Relaxed structures: C2/c Nb2O5(001) on P63/mmc AgAlO2(11-20)

2 cells of Nb2O5(001) on 1 of AgAlO2(11-20), with [010] along [1-100]; the film is strained by +2.1% and −4.3% in the plane and +1.1% along its normal. The learned potential PET-MAD placed the film on the substrate, for up to three pairs of terminations. DFT then relaxed up to 6 Å on each side of the interface, with the rest of the substrate held and the rest of the film rigid, and the same atoms of each slab alone.

The interface (26 Ag, 26 Al, 28 Nb and 122 O atoms), relaxed in r2SCAN+rVV10:
202
Lattice="4.9696 0 0 0 12.2236 0 0 0 51.2" pbc="T T F"
O 3.514 0.934 6.744
Ag 3.475 3.053 6.681
O 3.511 5.17 6.748
O 1.46 7.045 6.745
Ag 1.503 9.163 6.683
O 1.459 11.281 6.751
Al 0.001 6.108 7.046
Al 0.001 12.221 7.047
Al 2.485 6.11 8.102
Al 2.485 12.222 8.101
Ag 0.902 3.055 8.179
Ag 4.072 9.167 8.178
O 0.892 0.98 8.265
O 0.891 5.129 8.266
O 4.079 7.09 8.264
O 4.079 11.242 8.267
O 3.331 0.947 9.646
Ag 3.35 3.056 9.629
O 3.33 5.163 9.648
O 1.64 7.058 9.646
Ag 1.623 9.167 9.628
O 1.639 11.276 9.647
Al 4.969 0 9.722
Al 4.969 6.112 9.722
Al 2.484 0.001 11.075
O 0.833 0.955 11.111
Ag 0.843 3.057 11.084
O 0.832 5.155 11.111
Al 2.485 6.112 11.076
O 4.137 7.067 11.111
Ag 4.129 9.168 11.084
O 4.136 11.268 11.112
Al 0 0 12.53
O 3.313 0.954 12.53
Ag 3.313 3.056 12.53
O 3.313 5.158 12.53
Al 0 6.112 12.53
O 1.657 7.065 12.53
Ag 1.657 9.168 12.53
O 1.657 11.27 12.53
Al 2.485 0 13.965
O 0.828 0.954 13.965
Ag 0.828 3.056 13.965
O 0.828 5.158 13.965
Al 2.485 6.112 13.965
O 4.141 7.065 13.965
Ag 4.141 9.168 13.965
O 4.141 11.27 13.965
Al 0 0 15.399
O 3.313 0.954 15.399
Ag 3.313 3.056 15.399
O 3.313 5.158 15.399
Al 0 6.112 15.399
O 1.657 7.065 15.399
Ag 1.657 9.168 15.399
O 1.657 11.27 15.399
Al 2.485 0 16.834
O 0.828 0.954 16.834
Ag 0.828 3.056 16.834
O 0.828 5.158 16.834
Al 2.485 6.112 16.834
O 4.141 7.065 16.834
Ag 4.141 9.168 16.834
O 4.141 11.27 16.834
Al 0 0 18.268
O 3.313 0.954 18.268
Ag 3.313 3.056 18.268
O 3.313 5.158 18.268
Al 0 6.112 18.268
O 1.657 7.065 18.268
Ag 1.657 9.168 18.268
O 1.657 11.27 18.268
Al 2.508 0.018 19.709
O 0.855 0.958 19.714
Ag 0.856 3.059 19.74
O 0.814 5.157 19.7
Al 2.465 6.123 19.675
O 4.119 7.065 19.694
Ag 4.131 9.172 19.722
O 4.159 11.281 19.724
O 1.6 7.137 21.039
O 3.38 1.023 21.107
Al 4.938 6.109 21.125
Ag 1.633 9.244 21.133
Al 0.039 0.016 21.153
Ag 3.382 3.114 21.18
O 3.267 5.201 21.168
O 1.702 11.347 21.209
Al 2.385 6.289 22.458
O 4.077 7.069 22.544
Al 2.591 0.189 22.57
O 0.825 5.237 22.555
Ag 4.085 9.229 22.621
O 4.132 11.332 22.579
O 0.916 0.977 22.66
Ag 0.976 3.138 22.654
O 1.75 7.048 23.923
Ag 1.595 9.158 23.912
Al 4.928 0.171 23.996
O 3.36 0.95 24.016
Ag 3.608 3.187 24.016
Al 0.066 6.536 24.01
O 1.11 11.149 24.511
O 4.129 5.34 24.93
O 1.583 3.157 25.046
O 4.494 8.031 25.069
O 0.486 0.712 26.013
O 2.229 9.592 26.134
O 4.228 3.224 26.404
Nb 0.984 2.531 26.59
Nb 3.64 8.423 26.633
Nb 1.119 11.129 26.58
Nb 3.463 5.02 26.735
O 2.716 6.83 26.782
O 4.55 10.329 27.21
O 1.855 4.247 27.418
O 2.491 1.751 27.8
O 0.168 7.888 27.827
O 2.138 11.365 28.075
O 4.538 5.262 28.167
O 2.704 8.865 28.73
O 0.135 2.734 28.771
O 4.315 0.121 29.297
Nb 3.484 1.834 29.315
Nb 1.011 4.482 29.414
O 1.817 6.216 29.447
Nb 1.121 7.958 29.372
Nb 3.538 10.609 29.381
O 2.609 3.551 30.041
O 0.18 9.689 30.016
O 2.003 1.085 30.531
O 4.49 7.251 30.537
O 0.039 4.533 30.928
O 2.578 10.642 30.891
O 4.402 2.074 31.404
O 1.917 8.185 31.404
Nb 1.026 1.151 32.035
Nb 3.51 7.263 32.035
Nb 3.51 3.797 32.112
O 2.75 5.529 32.072
Nb 1.026 9.909 32.112
O 0.265 11.641 32.072
O 1.919 2.871 32.742
O 4.404 8.983 32.742
O 2.559 0.431 33.233
O 0.074 6.543 33.233
O 4.481 3.827 33.621
O 1.996 9.939 33.621
O 0.15 1.388 34.114
O 2.635 7.5 34.114
Nb 3.53 0.462 34.742
Nb 1.045 6.574 34.742
Nb 1.046 3.108 34.82
O 1.806 4.839 34.78
Nb 3.531 9.22 34.82
O 4.29 10.951 34.78
O 2.635 2.18 35.45
O 0.15 8.292 35.45
O 4.479 5.855 35.939
O 1.995 11.966 35.939
O 0.072 3.14 36.328
O 2.557 9.252 36.328
O 4.402 0.695 36.819
O 1.917 6.807 36.819
Nb 3.51 5.885 37.45
Nb 1.026 11.997 37.45
Nb 3.51 2.418 37.527
O 2.75 4.15 37.488
Nb 1.026 8.53 37.527
O 0.265 10.262 37.488
O 1.919 1.493 38.157
O 4.404 7.604 38.157
O 0.074 5.164 38.648
O 2.559 11.276 38.648
O 4.471 2.421 39.05
O 1.987 8.532 39.05
O 2.636 6.103 39.536
O 0.151 12.215 39.536
Nb 1.036 5.217 40.145
Nb 3.521 11.329 40.145
Nb 1.027 1.723 40.282
O 1.785 3.442 40.255
Nb 3.512 7.834 40.282
O 4.269 9.554 40.255
O 2.603 0.767 40.876
O 0.118 6.878 40.876
O 4.448 4.33 41.249
O 1.963 10.442 41.249
O 0.132 1.678 41.862
O 2.617 7.79 41.862
O 1.903 5.347 42.201
O 4.388 11.459 42.201
Nb 3.532 4.591 42.744
Nb 1.047 10.703 42.744
Nb 3.66 0.97 43.174
Nb 1.175 7.082 43.174
O 3.164 2.863 43.432
O 0.679 8.975 43.432
O 4.616 5.867 43.586
O 2.131 11.979 43.586
O 4.592 0.687 44.567
O 2.107 6.799 44.567

The strained slab of C2/c Nb2O5(001) alone (28 Nb and 70 O atoms), relaxed in r2SCAN+rVV10:
98
Lattice="4.9696 0 0 0 12.2236 0 0 0 33.6" pbc="T T F"
O 2.149 2.982 7.059
O 4.633 9.092 7.058
O 4.629 3.848 8.027
O 2.144 9.959 8.027
O 0.723 0.747 8.164
O 3.207 6.858 8.164
Nb 1.187 2.645 8.419
Nb 3.671 8.756 8.419
Nb 3.537 5.124 8.849
Nb 1.052 11.236 8.849
O 1.904 4.38 9.417
O 4.389 10.492 9.416
O 2.633 1.939 9.738
O 0.148 8.051 9.737
O 4.465 5.399 10.339
O 1.98 11.511 10.339
O 0.135 2.857 10.74
O 2.619 8.969 10.74
O 4.297 0.17 11.336
Nb 3.533 1.896 11.312
O 1.812 6.282 11.336
Nb 1.048 8.008 11.312
Nb 1.047 4.522 11.459
Nb 3.532 10.633 11.459
O 2.65 3.622 12.058
O 0.165 9.734 12.058
O 2.007 1.183 12.53
O 4.492 7.295 12.53
O 0.1 4.585 12.979
O 2.585 10.697 12.979
O 4.413 2.11 13.416
O 1.928 8.222 13.416
Nb 1.037 1.188 14.047
Nb 3.521 7.3 14.047
Nb 3.521 3.833 14.124
O 2.76 5.566 14.084
Nb 1.036 9.945 14.124
O 0.276 11.677 14.084
O 1.93 2.908 14.754
O 4.415 9.02 14.754
O 2.57 0.468 15.245
O 0.085 6.58 15.245
O 4.491 3.863 15.633
O 2.007 9.975 15.633
O 0.161 1.425 16.126
O 2.646 7.537 16.126
Nb 3.541 0.499 16.754
Nb 1.057 3.145 16.832
O 1.816 4.876 16.792
Nb 1.056 6.61 16.754
Nb 3.542 9.256 16.832
O 4.301 10.987 16.792
O 2.646 2.216 17.462
O 0.161 8.328 17.462
O 4.49 5.891 17.951
O 2.006 12.003 17.951
O 0.083 3.177 18.34
O 2.567 9.288 18.34
O 4.413 0.732 18.832
O 1.928 6.844 18.832
Nb 3.521 2.455 19.539
O 2.76 4.187 19.5
Nb 3.521 5.921 19.462
Nb 1.036 8.567 19.539
O 0.276 10.299 19.5
Nb 1.037 12.033 19.462
O 1.93 1.529 20.169
O 4.415 7.641 20.169
O 0.085 5.201 20.66
O 2.57 11.313 20.66
O 4.482 2.457 21.062
O 1.997 8.569 21.062
O 0.162 0.028 21.548
O 2.647 6.14 21.548
Nb 1.047 5.253 22.157
Nb 3.532 11.365 22.157
Nb 1.038 1.759 22.294
O 1.796 3.479 22.267
Nb 3.523 7.871 22.294
O 4.28 9.591 22.267
O 2.614 0.803 22.888
O 0.129 6.915 22.888
O 4.458 4.367 23.261
O 1.974 10.479 23.261
O 0.143 1.715 23.874
O 2.627 7.827 23.874
O 1.914 5.384 24.213
O 4.399 11.495 24.213
Nb 3.543 4.628 24.756
Nb 1.058 10.739 24.756
Nb 3.671 1.007 25.186
Nb 1.186 7.118 25.186
O 3.175 2.9 25.444
O 0.69 9.012 25.444
O 4.627 5.903 25.598
O 2.142 12.015 25.598
O 4.603 0.723 26.579
O 2.118 6.835 26.579
